Relaxed point defects in CuIn3As2Se2 (P-4m2)

Each is one defect in a periodic cell, named by the atoms that it adds and removes. Nearby atoms may have rearranged, and its site needn't be the most stable one. Unless it was free, the lattice is the bulk crystal's, which may come from another functional.

One interstitial Cu atom (As32Cu17In48Se32, charge +1), loosely relaxed in r2SCAN+rVV10:
129
Lattice="8.4482 8.4482 -11.7306 8.4482 -8.4482 -11.7306 -8.4482 8.4482 -11.7306" pbc="T T T"
As 8.448 6.331 -30.872
In 4.23 8.422 -29.3
In 8.449 8.433 -29.304
As 6.336 4.213 -27.767
As 10.56 4.212 -27.766
As 6.339 8.436 -27.759
In 2.105 2.109 -26.251
In 6.341 2.098 -26.233
In 10.556 2.098 -26.231
In 2.106 6.334 -26.226
In 6.34 6.32 -26.224
In 10.554 6.32 -26.223
In 2.115 10.555 -26.228
Se 4.213 2.14 -24.68
Se 8.448 2.099 -24.659
Se 12.683 2.141 -24.677
Se 8.447 6.333 -24.65
Se 4.223 6.35 -24.663
Se 4.23 10.562 -24.659
Cu 4.233 4.244 -23.469
Cu 8.448 4.214 -23.463
Cu 0.002 4.228 -23.441
Cu -0.001 8.451 -23.447
Cu 4.231 8.455 -23.441
Cu 0 12.662 -23.445
Se 6.329 -0.002 -22.262
Se 10.58 -0.001 -22.264
Se 2.122 4.244 -22.264
Se 6.336 4.216 -22.261
Se 10.561 4.216 -22.259
Se 2.115 8.453 -22.259
Se 2.112 12.659 -22.254
Se 2.159 -0.002 -22.213
Se 14.765 -0.005 -22.224
Se 6.338 8.444 -22.247
Cu 0.006 0.664 -21.183
In 6.358 2.108 -20.694
In 10.542 2.107 -20.694
In 6.339 6.326 -20.685
In 10.556 6.326 -20.684
In 2.13 6.352 -20.686
In 2.113 10.551 -20.674
In 2.133 14.731 -20.653
In 2.219 2.22 -20.627
In 14.679 2.213 -20.635
As 0.001 6.351 -19.168
As 4.24 -2.128 -19.127
As 8.449 -2.108 -19.145
As 12.659 -2.125 -19.131
As -0.001 2.097 -19.144
As 4.288 2.105 -19.092
As 8.45 2.106 -19.137
As 12.613 2.103 -19.095
As 4.229 6.329 -19.14
As 8.447 6.325 -19.142
As 0 10.554 -19.137
As 4.225 10.554 -19.14
In 4.218 -0.027 -17.569
In 8.448 -0.003 -17.589
In -4.229 4.233 -17.574
In 4.231 4.235 -17.572
In 8.448 4.219 -17.588
In 0 4.283 -17.59
In -4.224 8.442 -17.593
In 0 8.445 -17.583
In 4.223 8.442 -17.592
In 8.447 8.442 -17.6
In -4.227 12.659 -17.582
In 0 12.661 -17.583
In 4.228 12.655 -17.579
As 6.342 -4.223 -16.038
As 10.553 -4.221 -16.042
As 2.108 -0.012 -16.028
As 6.339 -0.005 -16.034
As 10.556 -0.005 -16.035
As -2.107 4.213 -16.043
As 2.107 4.213 -16.043
As 6.342 4.222 -16.03
As 10.554 4.219 -16.033
As -2.116 8.434 -16.038
As 2.115 8.434 -16.037
As 6.337 8.442 -16.045
In 6.341 -6.341 -14.516
In 6.337 -2.115 -14.494
In -2.105 2.105 -14.497
In 2.1 2.105 -14.496
In 6.329 2.108 -14.497
In -6.336 6.336 -14.507
In -2.109 6.326 -14.497
In 2.108 6.326 -14.496
In 6.334 6.338 -14.503
Se 8.45 -6.319 -12.938
Se 4.221 -2.1 -12.93
Se 8.447 -2.114 -12.918
Se -0.002 2.111 -12.92
Se 4.214 2.115 -12.929
Se 8.446 2.111 -12.93
Se -4.231 6.321 -12.932
Se -0.001 6.331 -12.926
Se 4.23 6.323 -12.929
Se 8.45 6.317 -12.935
Cu -4.169 8.465 -11.83
Cu 4.186 8.467 -11.824
Cu 4.216 -4.206 -11.731
Cu 0 -0.001 -11.71
Cu 4.217 0.007 -11.711
Cu -4.219 4.219 -11.71
Cu 0 4.225 -11.715
Cu 4.219 4.22 -11.708
Cu 0.005 8.441 -11.722
Se 6.331 -4.205 -10.535
Se 2.112 -0.004 -10.516
Se 6.334 0.004 -10.529
Se -2.11 4.225 -10.519
Se 2.111 4.226 -10.519
Se 6.339 4.21 -10.525
In 6.319 -2.098 -8.955
In -2.106 6.339 -8.955
In 2.108 6.341 -8.956
In -2.111 2.111 -8.949
In 2.111 2.111 -8.95
In 6.336 2.103 -8.944
In 6.319 6.286 -8.927
As 4.219 -2.12 -7.41
As -0.001 2.112 -7.41
As 4.223 2.106 -7.41
In -0.001 4.226 -5.866
As 2.109 -0.007 -4.317
Cu 0.032 -0.006 -0.1
